Relaxed structures: Fd-3m MgIn2S4(100) on Fm-3m BaSe(100)

2 cells of MgIn2S4(100) on 5 of BaSe(100), with [010] along [01-3]; the film is strained by −2.9% and −2.9% in the plane and +3.9% along its normal. The learned potential PET-MAD placed the film on the substrate, for up to three pairs of terminations. DFT then relaxed up to 6 Å on each side of the interface, with the rest of the substrate held and the rest of the film rigid, and the same atoms of each slab alone.

The interface (30 Ba, 28 In, 14 Mg, 56 S and 30 Se atoms), relaxed in r2SCAN+rVV10:
158
Lattice="4.6734 9.3468 0 -9.3468 4.6734 0 0 0 53.76" pbc="T T F"
Se 0.002 0.005 7.22
Ba -2.334 2.34 7.243
Se -4.672 4.679 7.22
Se 0.002 4.679 7.22
Ba -7.008 7.014 7.243
Ba -2.334 7.014 7.243
Ba 2.339 7.014 7.243
Se -4.672 9.352 7.22
Se 0.002 9.352 7.22
Ba -2.334 11.687 7.243
Ba 0.003 0.005 10.472
Se -2.335 2.343 10.478
Ba -4.67 4.679 10.472
Ba 0.003 4.679 10.472
Se -7.008 7.017 10.478
Se -2.335 7.017 10.478
Se 2.338 7.017 10.478
Ba -4.67 9.352 10.472
Ba 0.003 9.352 10.472
Se -2.335 11.69 10.478
Se 0 0 13.793
Ba -2.337 2.337 13.793
Se -4.673 4.673 13.793
Se 0 4.673 13.793
Ba -7.01 7.01 13.793
Ba -2.337 7.01 13.793
Ba 2.337 7.01 13.793
Se -4.673 9.347 13.793
Se 0 9.347 13.793
Ba -2.337 11.684 13.793
Ba 0 0 17.098
Se -2.337 2.337 17.098
Ba -4.673 4.673 17.098
Ba 0 4.673 17.098
Se -7.01 7.01 17.098
Se -2.337 7.01 17.098
Se 2.337 7.01 17.098
Ba -4.673 9.347 17.098
Ba 0 9.347 17.098
Se -2.337 11.684 17.098
Ba -2.334 2.326 20.378
Se -4.691 4.654 20.436
Se 0.005 4.716 20.388
Ba -7.006 7.029 20.352
Ba -2.342 7.029 20.364
Ba 2.344 7.022 20.377
Se -4.664 9.4 20.404
Ba -2.311 11.669 20.413
Se -4.643 13.981 20.427
Se 0.013 9.34 20.485
Se -2.286 2.354 23.54
Se -2.412 7.012 23.524
Se -7.029 7.133 23.484
Ba -0.129 4.674 23.638
Ba 0.089 0.183 23.732
Ba -4.629 4.754 23.715
Se 2.51 7.044 23.745
Ba -4.655 9.219 23.715
Ba 0.064 9.332 23.919
Se -2.31 11.592 23.903
In 2.038 6.341 26.233
S -0.23 7.05 26.202
S -7.551 4.987 26.384
In -1.743 12.242 26.455
S -4.15 2.094 26.562
S -5.704 9.342 26.747
Mg -1.084 7.205 28.462
Mg -8.257 5.065 28.644
In -3.544 2.264 29.041
S -2.309 4.738 29.037
S -4.605 11.852 29.157
S -5.827 3.531 29.328
S 1.278 5.865 29.326
In -5.691 9.342 29.255
S -1.194 1.109 29.427
S -3.37 8.064 29.449
S -6.805 6.939 29.548
S 0.145 9.198 29.535
In -4.531 5.736 29.679
In 2.454 8.076 29.768
Mg -0.568 5.079 30.78
Mg -2.889 12.131 30.875
S -3.404 2.281 31.901
S -5.666 9.28 31.94
In -1.094 1.197 32.138
In -3.353 8.121 32.126
S -4.567 5.856 32.2
In -6.888 6.978 32.151
In 0.106 9.319 32.153
S 0.148 3.405 32.337
S -8.123 4.691 32.291
S -1.057 6.97 32.299
S 2.442 8.234 32.259
S -2.202 10.385 32.353
Mg -3.971 3.983 33.578
Mg 3.039 6.32 33.578
S -1 1.089 34.849
S -6.94 6.869 34.849
S -3.337 8.099 34.849
S 0.07 9.206 34.849
In 0.12 3.395 34.974
In -8.059 4.564 34.976
In -1.049 6.901 34.976
In -2.217 10.405 34.974
S -5.772 3.364 35.103
S -2.168 4.595 35.104
S 1.238 5.701 35.103
S -4.505 11.605 35.104
Mg -5.14 7.489 36.376
Mg 1.87 9.826 36.376
S 0.087 3.448 37.641
S -8.029 4.518 37.645
S -1.019 6.855 37.645
S -2.249 10.458 37.641
In -5.724 3.396 37.772
In -2.217 4.567 37.771
In 1.286 5.733 37.772
In -4.554 11.577 37.771
S -3.417 2.281 37.901
S -4.524 5.684 37.898
S 2.486 8.02 37.898
S -5.754 9.291 37.901
Mg 0.702 1.647 39.17
Mg -1.635 8.657 39.17
S -5.744 3.416 40.41
S -2.337 4.513 40.444
S 1.266 5.752 40.41
S -4.674 11.524 40.444
S -1.205 1.044 40.499
S -3.541 8.054 40.499
In -3.508 2.215 40.574
In -4.649 5.721 40.593
In 2.361 8.058 40.593
In -5.845 9.225 40.574
S -6.932 6.925 40.836
S 0.079 9.262 40.836
Mg -0.429 4.946 41.918
Mg -2.766 11.956 41.918
In -1.066 1.104 42.992
In -3.403 8.114 42.992
S -4.525 5.831 43.211
S 2.485 8.168 43.211
S -3.421 2.199 43.289
S -8.153 4.533 43.319
S -1.143 6.87 43.319
S -5.758 9.209 43.289
S -0.065 3.284 43.671
In -6.935 6.926 43.673
In 0.075 9.263 43.673
S -2.402 10.294 43.671
Mg -2.763 4.377 44.353
Mg -5.1 11.387 44.353
In -8.053 4.498 45.901
In -1.042 6.835 45.901
S -6.782 6.455 46.136
S 0.228 8.791 46.136
S -2.406 5.095 46.599
S -4.742 12.105 46.599

The strained slab of Fd-3m MgIn2S4(100) alone (28 In, 14 Mg and 56 S atoms), relaxed in r2SCAN+rVV10:
98
Lattice="4.6734 9.3468 0 -9.3468 4.6734 0 0 0 33.6" pbc="T T F"
S -7.766 4.649 6.576
S -0.817 7.14 6.577
S -4.019 2.181 6.955
S -7.227 8.489 7.241
In -5.95 3.473 7.38
In 0.492 5.513 7.577
Mg -8.228 6.32 8.217
Mg -1.365 8.144 8.622
In -3.297 2.246 9.361
S -4.735 11.446 9.387
S -2.229 4.609 9.478
In -5.934 9.181 9.601
S -0.979 1.129 9.742
S -3.466 8.091 9.847
S -5.639 3.444 9.911
S 0.336 9.269 9.948
S 1.228 5.89 9.976
S -6.694 6.795 10.089
In 2.64 8.117 10.061
In -4.373 5.68 10.18
Mg -3.04 12.142 11.109
Mg -0.691 5.137 11.302
S -3.303 2.274 12.381
S -5.698 9.249 12.417
In -1.018 1.196 12.585
In -3.365 8.246 12.594
S 2.511 8.223 12.581
In 0.168 9.373 12.597
S -8.086 4.653 12.72
S -4.466 5.894 12.666
In -6.843 6.946 12.669
S -1.069 7.073 12.735
S -2.17 10.479 12.719
S 0.189 3.422 12.764
Mg -3.942 3.993 14.01
Mg 3.068 6.329 14.01
S -0.971 1.098 15.281
S -6.911 6.878 15.281
S -3.308 8.108 15.281
S 0.099 9.215 15.281
In 0.149 3.404 15.406
In -8.03 4.574 15.408
In -1.02 6.91 15.408
In -2.188 10.415 15.406
S -5.743 3.373 15.535
S -2.139 4.604 15.536
S 1.267 5.71 15.535
S -4.476 11.614 15.536
Mg -5.111 7.498 16.807
Mg 1.899 9.835 16.807
S 0.116 3.457 18.073
S -8 4.527 18.077
S -0.99 6.864 18.077
S -2.22 10.467 18.073
In -5.695 3.405 18.204
In -2.188 4.576 18.203
In 1.315 5.742 18.204
In -4.525 11.586 18.203
S -3.389 2.29 18.333
S -4.495 5.693 18.329
S 2.515 8.029 18.329
S -5.725 9.3 18.333
Mg 0.731 1.656 19.602
Mg -1.606 8.666 19.602
S -5.715 3.425 20.842
S 1.295 5.762 20.842
S -1.176 1.053 20.931
S -2.308 4.523 20.876
S -3.512 8.063 20.931
S -4.645 11.533 20.876
In -3.479 2.224 21.006
In -4.62 5.73 21.025
In 2.39 8.067 21.025
In -5.816 9.234 21.006
S -6.903 6.934 21.268
S 0.108 9.271 21.268
Mg -0.4 4.955 22.35
Mg -2.737 11.965 22.35
In -1.037 1.113 23.424
In -3.374 8.123 23.424
S -4.496 5.84 23.643
S 2.514 8.177 23.643
S -3.392 2.208 23.721
S -5.729 9.219 23.721
S -8.124 4.542 23.75
S -1.114 6.879 23.75
S -0.036 3.293 24.103
In -6.906 6.935 24.104
In 0.104 9.272 24.104
S -2.373 10.303 24.103
Mg -2.734 4.386 24.785
Mg -5.071 11.396 24.785
In -8.024 4.507 26.333
In -1.014 6.844 26.333
S -6.753 6.464 26.568
S 0.257 8.8 26.568
S -2.377 5.104 27.031
S -4.713 12.114 27.031
